Relaxed surfaces of Ti3Al19Sc4Zr2 (Pmmm)

Miller indices refer to the conventional cell with roughly a = 4.0 Å, b = 4.1 Å, c = 29.3 Å. A slab's termination, or an adsorbate's site, needn't be the most stable one. Unless it was free, the lattice is the bulk crystal's, which may come from another functional.

A (001) slab (19 Al, 4 Sc, 3 Ti and 2 Zr atoms), relaxed in r2SCAN with the first 18 atoms held:
28
Lattice="4.0529 0 0 0 4.0868 0 0 0 41.9342" pbc="T T F"
Al 0 2.043 11.742
Al 2.026 2.043 13.66
Sc 0 0 13.865
Al 0 2.043 15.844
Al 2.026 0 15.86
Ti 0 0 17.795
Al 2.026 2.043 17.795
Al 2.026 0 19.731
Al 0 2.043 19.747
Sc 0 0 21.726
Al 2.026 2.043 21.931
Al 0 2.043 23.849
Ti 2.026 0 24.045
Al 0 0 25.87
Al 2.026 2.043 25.878
Zr 2.026 0 27.861
Al 0 2.043 28.091
Al 2.026 2.043 30.103
Al 0 2.043 7.592
Zr 2.026 0 7.752
Al 0 0 9.707
Al 2.026 2.043 9.694
Ti 2.026 0 11.541
Sc 0 0 30.308
Al 0 2.043 32.328
Al 2.026 0 32.356
Al 2.026 2.043 34.306
Sc 0 0 34.4

A (117) slab (95 Al, 20 Sc, 15 Ti and 10 Zr atoms), relaxed in r2SCAN:
140
Lattice="5.7557 0 0 2.71 35.2664 0 0 0 24.7594" pbc="T T F"
Al 1.53 12.547 7.429
Sc 2.769 15.19 7.404
Al 2.931 10.106 7.482
Al 4.254 12.635 7.499
Al 1.385 17.948 7.469
Al 7.121 32.589 7.508
Al 2.881 4.858 7.568
Al 5.74 4.913 7.554
Zr 4.256 7.373 7.623
Al 1.345 7.465 7.58
Sc 5.785 10.109 7.597
Al 5.617 15.433 7.572
Al 2.749 20.418 7.585
Al 5.708 20.41 7.575
Al 4.164 22.787 7.602
Al 5.768 25.483 7.648
Al 4.311 27.915 7.644
Al 2.817 30.226 7.612
Al 4.217 32.632 7.599
Sc 2.716 35.167 7.617
Al 4.357 2.495 7.654
Ti 7.105 22.759 7.748
Sc 2.847 25.413 7.688
Al 7.119 27.923 7.671
Al 2.853 0.163 7.76
Zr 4.239 17.952 7.758
Ti 1.44 2.562 7.963
Ti 5.698 30.291 7.964
Sc 5.792 13.506 9.774
Al 1.469 11.045 9.894
Al 4.324 11.03 9.893
Al 2.9 13.641 9.898
Al 4.282 16.124 9.91
Sc 5.71 33.536 9.95
Al 2.924 3.334 10.044
Zr 1.451 5.757 10.014
Al 5.751 8.407 9.957
Zr 1.411 16.323 10.022
Al 2.794 18.802 10.01
Al 5.703 18.79 9.991
Ti 4.243 21.1 9.985
Al 7.112 21.236 10.02
Al 2.806 23.662 9.968
Al 4.257 26.288 10.031
Al 7.147 26.288 10.043
Al 4.232 31.083 10.033
Al 7.176 31.103 10.04
Al 1.499 0.82 10.077
Al 5.751 3.335 10.058
Al 4.328 5.932 10.071
Sc 2.873 8.569 10.078
Sc 5.671 23.811 10.06
Al 5.707 28.648 10.068
Al 2.825 33.692 10.095
Ti 4.39 0.967 10.185
Ti 2.836 28.687 10.165
Sc 2.915 11.852 12.242
Al 5.789 12.013 12.327
Al 1.462 14.495 12.252
Al 2.864 17.127 12.346
Ti 7.143 19.476 12.259
Al 5.692 22.029 12.323
Al 2.962 1.691 12.409
Al 5.841 1.702 12.413
Zr 4.363 4.161 12.372
Al 2.916 6.815 12.433
Al 1.475 9.414 12.38
Al 4.353 9.414 12.38
Zr 4.343 14.668 12.387
Al 5.744 17.137 12.351
Al 4.272 19.624 12.376
Sc 2.819 22.185 12.407
Al 7.141 24.642 12.357
Al 4.257 24.653 12.374
Al 2.83 27.047 12.38
Ti 5.708 27.047 12.38
Al 7.158 29.442 12.386
Al 4.274 29.453 12.403
Sc 2.841 31.91 12.352
Al 5.724 32.066 12.437
Al 7.143 34.47 12.384
Al 1.488 4.334 12.508
Sc 5.79 6.976 12.517
Ti 4.272 34.619 12.5
Ti 4.315 17.862 14.574
Ti 2.824 25.408 14.595
Al 0.156 0.027 14.75
Zr 1.538 2.506 14.737
Sc 5.833 10.259 14.682
Al 4.377 12.897 14.688
Zr 1.498 13.071 14.745
Al 2.955 15.493 14.702
Al 5.781 15.495 14.715
Al 1.451 18.008 14.682
Al 2.835 20.402 14.665
Al 4.24 22.992 14.72
Al 7.183 23.012 14.726
Al 5.708 25.447 14.691
Al 4.269 27.807 14.717
Al 7.159 27.807 14.728
Sc 5.744 30.283 14.699
Al 4.303 32.859 14.739
Al 3.002 0.038 14.769
Al 4.423 2.704 14.849
Al 2.954 10.422 14.803
Sc 5.705 20.559 14.81
Al 2.854 30.433 14.791
Ti 7.173 32.995 14.775
Al 5.805 5.187 14.862
Al 1.481 7.784 14.865
Al 4.381 7.799 14.866
Sc 2.913 5.322 14.985
Ti 1.51 16.266 16.797
Ti 5.717 23.804 16.795
Zr 4.467 0.877 17.001
Al 5.853 18.666 16.999
Ti 4.31 31.336 17.012
Zr 4.449 11.455 17.136
Al 4.348 16.334 17.106
Sc 2.944 18.927 17.142
Al 2.843 23.869 17.147
Al 4.297 26.172 17.088
Al 7.105 26.18 17.116
Al 5.647 28.612 17.112
Sc 2.813 28.682 17.071
Al 3.089 3.395 17.187
Sc 2.92 8.72 17.162
Al 1.605 11.363 17.179
Al 2.965 13.916 17.205
Al 5.825 13.97 17.191
Al 7.199 21.463 17.16
Al 7.251 31.308 17.157
Al 2.91 33.677 17.174
Al 5.707 33.685 17.184
Al 1.565 0.881 17.29
Al 4.452 6.193 17.26
Al 1.42 6.282 17.331
Al 5.775 8.723 17.277
Al 4.295 21.506 17.251
Sc 5.936 3.639 17.355
